Relaxed crystal structures

TlAsO3 (P21/c), relaxed in r2SCAN:
{"group": "P2_1/n", "cell": {"a": 12.47, "b": 4.418, "c": 6.516, "beta": 81.64}, "sites": [["Tl", "4e", 0.5935, 0.3334, 0.2157], ["As", "4e", 0.3246, -0.0184, 0.3249], ["O", "4e", 0.3202, 0.1494, 0.5513], ["O", "4e", 0.4336, 0.8106, 0.2084], ["O", "4e", 0.2119, 0.733, 0.3646]]}

RbAsOF2 (P212121), relaxed in r2SCAN:
{"group": "P2_12_12_1", "cell": {"a": 5.391, "b": 4.786, "c": 13.723}, "sites": [["Rb", "4a", 0.3349, 0.502, 0.0185], ["As", "4a", 0.1999, -0.0015, 0.2586], ["O", "4a", 0.1078, 0.6403, 0.2538], ["F", "4a", 0.1556, -0.0063, 0.4067], ["F", "4a", 0.2388, 1.001, 0.1164]]}

Mg2CdAs2 (I41/acd), relaxed in r2SCAN:
{"group": "I4_1/acd", "origin": 2, "cell": {"a": 12.501, "c": 24.95}, "sites": [["Mg", "32g", 0.1381, 0.3792, 0.0555], ["Cd", "32g", 0.1107, 0.6441, 0.0714], ["Mg", "32g", 0.1234, 0.1168, 0.0619], ["As", "16d", 0, 0.25, 1.0046], ["As", "16e", 0.2353, 0, 0.25], ["As", "32g", 0.2392, 0.2555, 0.1244]]}

Mg2HgAs2 (I41/acd), relaxed in r2SCAN:
{"group": "I4_1/acd", "origin": 2, "cell": {"a": 12.535, "c": 25.108}, "sites": [["Mg", "32g", 0.1384, 0.3791, 0.0554], ["Hg", "32g", 0.1052, 0.6477, 0.0737], ["Mg", "32g", 0.1271, 0.1124, 0.0604], ["As", "16d", 0, 0.25, 0.0059], ["As", "16e", 0.2416, 0, 0.25], ["As", "32g", 0.2374, 0.2537, 0.1243]]}

Ba2CdAs2 (Pm), relaxed in r2SCAN:
{"group": "Pm", "cell": {"a": 23.58, "b": 4.676, "c": 13.178, "beta": 90.28}, "sites": [["Ba", "1a", 0, 0, 0], ["Ba", "1a", 0.5219, 0, 0.5005], ["Ba", "1a", 0.3964, 0, 0.2015], ["Ba", "1a", 0.6246, 0, 0.7393], ["Ba", "1a", 0.1098, 0, 0.7491], ["Ba", "1a", 0.8881, 0, 0.2362], ["Ba", "1b", 0.1051, 0.5, 0.4703], ["Ba", "1b", 0.921, 0.5, 0.5144], ["Ba", "1b", 0.4046, 0.5, 0.9571], ["Ba", "1b", 0.5905, 0.5, 0.0042], ["Ba", "1b", 0.128, 0.5, 0.146], ["Ba", "1b", 0.8737, 0.5, 0.8438], ["Ba", "1b", 0.3742, 0.5, 0.6515], ["Ba", "1b", 0.6475, 0.5, 0.3319], ["Ba", "1b", 0.2572, 0.5, 0.3869], ["Ba", "1b", 0.756, 0.5, 0.6], ["Ba", "1b", 0.246, 0.5, 0.9065], ["Ba", "1b", 0.755, 0.5, 0.0859], ["Cd", "1a", 0.0374, 0, 0.3075], ["Cd", "1a", 0.9647, 0, 0.7093], ["Cd", "1a", 0.4729, 0, 0.7967], ["Cd", "1a", 0.5466, 0, 0.1988], ["Cd", "1a", 0.2381, 0, 0.141], ["Cd", "1a", 0.7673, 0, 0.8533], ["Cd", "1a", 0.2614, 0, 0.6738], ["Cd", "1a", 0.756, 0, 0.385], ["Cd", "1b", 0.4117, 0.5, 0.3981], ["As", "1a", 0.0182, 0, 0.5207], ["As", "1a", 0.4917, 0, 0.0096], ["As", "1a", 0.1638, 0, 0.3159], ["As", "1a", 0.8511, 0, 0.6671], ["As", "1a", 0.3476, 0, 0.8143], ["As", "1a", 0.6558, 0, 0.1532], ["As", "1a", 0.3652, 0, 0.4608], ["As", "1a", 0.6648, 0, 0.5094], ["As", "1a", 0.1595, 0, 0.9808], ["As", "1a", 0.8461, 0, 0.0099], ["As", "1b", 0.5071, 0.5, 0.301], ["As", "1b", 0.5125, 0.5, 0.7042], ["As", "1b", 0.0097, 0.5, 0.8102], ["As", "1b", 0.9949, 0.5, 0.2155], ["As", "1b", 0.3043, 0.5, 0.148], ["As", "1b", 0.7057, 0.5, 0.839], ["As", "1b", 0.2088, 0.5, 0.6454], ["As", "1b", 0.8063, 0.5, 0.3407]]}

Ca2ZnAs2 (Pm), relaxed in r2SCAN:
{"group": "Pm", "cell": {"a": 20.862, "b": 4.229, "c": 11.851, "beta": 90.36}, "sites": [["Ca", "1a", 0, 0, 0], ["Ca", "1a", 0.5158, 0, 0.5047], ["Ca", "1a", 0.4006, 0, 0.2008], ["Ca", "1a", 0.6157, 0, 0.7603], ["Ca", "1a", 0.1042, 0, 0.7322], ["Ca", "1a", 0.8949, 0, 0.2612], ["Ca", "1b", 0.094, 0.5, 0.4506], ["Ca", "1b", 0.9123, 0.5, 0.5443], ["Ca", "1b", 0.4114, 0.5, 0.9478], ["Ca", "1b", 0.5982, 0.5, 0.0364], ["Ca", "1b", 0.1329, 0.5, 0.1359], ["Ca", "1b", 0.8693, 0.5, 0.8573], ["Ca", "1b", 0.3648, 0.5, 0.6502], ["Ca", "1b", 0.6456, 0.5, 0.3547], ["Ca", "1b", 0.2558, 0.5, 0.3761], ["Ca", "1b", 0.7462, 0.5, 0.6118], ["Ca", "1b", 0.2418, 0.5, 0.8947], ["Ca", "1b", 0.7641, 0.5, 0.1067], ["Zn", "1a", 0.043, 0, 0.2863], ["Zn", "1a", 0.9586, 0, 0.717], ["Zn", "1a", 0.4634, 0, 0.7837], ["Zn", "1a", 0.55, 0, 0.2092], ["Zn", "1a", 0.2407, 0, 0.1283], ["Zn", "1a", 0.7652, 0, 0.8682], ["Zn", "1a", 0.2558, 0, 0.6666], ["Zn", "1a", 0.7471, 0, 0.3761], ["Zn", "1b", 0.4082, 0.5, 0.4002], ["As", "1a", 0.0063, 0, 0.5044], ["As", "1a", 0.5006, 0, 0.0026], ["As", "1a", 0.1656, 0, 0.3097], ["As", "1a", 0.8406, 0, 0.6835], ["As", "1a", 0.3412, 0, 0.8166], ["As", "1a", 0.666, 0, 0.1809], ["As", "1a", 0.3584, 0, 0.4603], ["As", "1a", 0.6576, 0, 0.5246], ["As", "1a", 0.1558, 0, 0.9701], ["As", "1a", 0.8506, 0, 0.0249], ["As", "1b", 0.5062, 0.5, 0.3018], ["As", "1b", 0.5052, 0.5, 0.6929], ["As", "1b", 0.0072, 0.5, 0.8065], ["As", "1b", 0.998, 0.5, 0.1959], ["As", "1b", 0.3095, 0.5, 0.1348], ["As", "1b", 0.6991, 0.5, 0.8601], ["As", "1b", 0.2019, 0.5, 0.6272], ["As", "1b", 0.8086, 0.5, 0.3615]]}

Mg2ZnAs2 (I41/acd), relaxed in r2SCAN:
{"group": "I4_1/acd", "origin": 2, "cell": {"a": 12.166, "c": 24.204}, "sites": [["Mg", "32g", 0.1403, 0.3812, 0.0546], ["Zn", "32g", 0.1166, 0.6419, 0.0695], ["Mg", "32g", 0.1192, 0.1204, 0.0627], ["As", "16d", 0, 0.25, -0.0023], ["As", "16e", 0.2261, 0, 0.25], ["As", "32g", 0.2514, 0.2576, 0.1243]]}

CsAsOF2 (P212121), relaxed in r2SCAN:
{"group": "P2_12_12_1", "cell": {"a": 6.159, "b": 4.88, "c": 13.883}, "sites": [["Cs", "4a", 0.3894, 0.5027, 0.0349], ["As", "4a", 0.1687, -0.0001, 0.2644], ["O", "4a", 0.0944, 0.6465, 0.2567], ["F", "4a", 0.1035, 0.993, 0.4076], ["F", "4a", 0.2218, 0.002, 0.1256]]}
